Relaxed crystal structures

LiAgF2 (R-3m), relaxed in HSE06:
{"group": "R-3m", "cell": {"a": 3.033, "c": 18.696}, "sites": [["Li", "3a", 0, 0, 0], ["Ag", "3b", 0, 0, 0.5], ["F", "6c", 0, 0, 0.3901]]}

SrHgF2 (R-3m), relaxed in HSE06:
{"group": "R-3m", "cell": {"a": 3.876, "c": 28.351}, "sites": [["Sr", "3a", 0, 0, 0], ["Hg", "3b", 0, 0, 0.5], ["F", "6c", 0, 0, 0.3669]]}

SrPbO2 (R-3m), relaxed in HSE06:
{"group": "R-3m", "cell": {"a": 3.662, "c": 18.015}, "sites": [["Sr", "3a", 0, 0, 0], ["Pb", "3b", 0, 0, 0.5], ["O", "6c", 0, 0, 0.2542]]}

SrPtH2 (R-3m), relaxed in HSE06:
{"group": "R-3m", "cell": {"a": 4.355, "c": 12.398}, "sites": [["Sr", "3a", 0, 0, 0], ["Pt", "3b", 0, 0, 0.5], ["H", "6c", 0, 0, 0.3676]]}

SrCN2 (R-3m), relaxed in HSE06:
{"group": "R-3m", "cell": {"a": 3.985, "c": 15.05}, "sites": [["Sr", "3a", 0, 0, 0], ["C", "3b", 0, 0, 0.5], ["N", "6c", 0, 0, 0.4186]]}
